Relaxed structures: I4/mmm Hf3Te2(001) on Fm-3m CaO(100)

4 cells of Hf3Te2(001) on 5 of CaO(100), with [100] along [01-3]; the film is strained by +3.0% and +3.0% in the plane and −1.7% along its normal. The learned potential PET-MAD placed the film on the substrate, for up to three pairs of terminations. DFT then relaxed up to 6 Å on each side of the interface, with the rest of the substrate held and the rest of the film rigid, and the same atoms of each slab alone.

The interface (40 Ca, 24 Hf, 40 O and 16 Te atoms), relaxed in r2SCAN+rVV10:
120
Lattice="3.3892 6.7783 0 -6.7783 3.3892 0 0 0 48" pbc="T T F"
Ca -1.694 1.692 6.582
O -3.39 3.386 6.613
O -0.001 3.386 6.613
Ca -5.083 5.081 6.582
Ca -1.694 5.081 6.582
Ca 1.696 5.081 6.582
O -3.39 6.775 6.613
O -0.001 6.775 6.613
O 3.389 6.775 6.613
Ca -1.694 8.47 6.582
Ca -6.778 3.388 8.948
Ca -3.389 3.388 8.948
Ca 0.001 3.388 8.948
Ca -3.389 6.777 8.948
Ca 0.001 6.777 8.948
O -1.695 1.694 8.958
O -5.085 5.084 8.958
O -1.695 5.084 8.958
O 1.694 5.084 8.958
O -1.695 8.473 8.958
O 0 0 11.34
Ca -1.695 1.695 11.34
O -3.389 3.389 11.34
O 0 3.389 11.34
Ca -5.084 5.084 11.34
Ca -1.695 5.084 11.34
Ca 1.695 5.084 11.34
O -3.389 6.778 11.34
O 0 6.778 11.34
Ca -1.695 8.473 11.34
Ca 0 0 13.736
O -1.695 1.695 13.736
Ca -3.389 3.389 13.736
Ca 0 3.389 13.736
O -5.084 5.084 13.736
O -1.695 5.084 13.736
O 1.695 5.084 13.736
Ca -3.389 6.778 13.736
Ca 0 6.778 13.736
O -1.695 8.473 13.736
O 0 0 16.133
Ca -1.695 1.695 16.133
O -3.389 3.389 16.133
O 0 3.389 16.133
Ca -5.084 5.084 16.133
Ca -1.695 5.084 16.133
Ca 1.695 5.084 16.133
O -3.389 6.778 16.133
O 0 6.778 16.133
Ca -1.695 8.473 16.133
Ca 0 0 18.529
O -1.695 1.695 18.529
Ca -3.389 3.389 18.529
Ca 0 3.389 18.529
O -5.084 5.084 18.529
O -1.695 5.084 18.529
O 1.695 5.084 18.529
Ca -3.389 6.778 18.529
Ca 0 6.778 18.529
O -1.695 8.473 18.529
O -0.001 0.002 20.926
Ca -1.695 1.695 20.917
O -3.388 3.388 20.927
O -0.001 3.389 20.927
Ca -5.083 5.085 20.917
Ca -1.695 5.085 20.917
Ca 1.695 5.083 20.917
O -3.389 6.779 20.93
O 0.002 6.78 20.927
Ca -1.695 8.473 20.917
O -5.079 5.08 23.249
O -1.69 5.09 23.249
O 1.691 5.08 23.248
O -1.7 8.477 23.248
Ca 0.003 0.006 23.28
O -1.694 1.696 23.261
Ca -3.392 3.385 23.282
Ca -0.005 3.392 23.281
Ca -3.389 6.779 23.289
Ca 0.006 6.776 23.282
Te 0.884 2.594 26.558
Te -2.52 4.314 26.556
Te 2.552 5.967 26.559
Te -0.852 7.689 26.556
Hf -1.679 1.752 27.845
Hf -5.067 3.446 27.862
Hf 0.015 5.141 27.862
Hf -3.373 6.835 27.875
Hf 0.854 2.602 29.535
Hf -2.529 4.285 29.534
Hf 2.561 5.997 29.535
Hf -0.823 7.68 29.534
Hf -1.679 1.752 31.221
Hf -5.068 3.446 31.221
Hf 0.016 5.141 31.221
Hf -3.373 6.835 31.221
Te 0.864 2.598 32.512
Te -2.526 4.292 32.512
Te 2.558 5.987 32.512
Te -0.831 7.681 32.512
Te -1.679 1.749 35.566
Te -5.068 3.444 35.566
Te 0.016 5.138 35.566
Te -3.373 6.833 35.566
Hf 0.865 2.599 36.856
Hf -2.524 4.294 36.856
Hf 2.56 5.989 36.856
Hf -0.83 7.683 36.856
Hf -1.675 1.751 38.513
Hf -5.064 3.446 38.513
Hf 0.02 5.14 38.513
Hf -3.37 6.835 38.513
Hf 0.864 2.596 40.162
Hf -2.525 4.291 40.162
Hf 2.559 5.985 40.162
Hf -0.83 7.68 40.162
Te -1.674 1.748 41.457
Te -5.063 3.442 41.457
Te 0.02 5.137 41.457
Te -3.369 6.832 41.457

The strained slab of I4/mmm Hf3Te2(001) alone (24 Hf and 16 Te atoms), relaxed in r2SCAN+rVV10:
40
Lattice="3.3892 6.7783 0 -6.7783 3.3892 0 0 0 28" pbc="T T F"
Te 0.863 2.604 6.526
Te -2.527 4.298 6.526
Te 2.557 5.993 6.526
Te -0.832 7.688 6.526
Hf -1.679 1.757 7.834
Hf -5.069 3.451 7.834
Hf 0.015 5.146 7.834
Hf -3.374 6.84 7.834
Hf 0.862 2.604 9.499
Hf -2.527 4.298 9.499
Hf 2.557 5.993 9.499
Hf -0.832 7.688 9.499
Hf -1.679 1.757 11.182
Hf -5.069 3.451 11.182
Hf 0.015 5.146 11.182
Hf -3.374 6.84 11.182
Te 0.863 2.603 12.473
Te -2.526 4.297 12.473
Te 2.557 5.992 12.473
Te -0.832 7.686 12.473
Te -1.68 1.754 15.527
Te -5.069 3.449 15.527
Te 0.015 5.143 15.527
Te -3.374 6.838 15.527
Hf 0.864 2.604 16.817
Hf -2.525 4.299 16.817
Hf 2.559 5.993 16.817
Hf -0.83 7.688 16.817
Hf -1.676 1.756 18.474
Hf -5.065 3.451 18.474
Hf 0.019 5.145 18.474
Hf -3.37 6.84 18.474
Hf 0.863 2.601 20.123
Hf -2.526 4.296 20.123
Hf 2.558 5.99 20.123
Hf -0.831 7.685 20.123
Te -1.675 1.753 21.418
Te -5.064 3.447 21.418
Te 0.02 5.142 21.418
Te -3.369 6.837 21.418
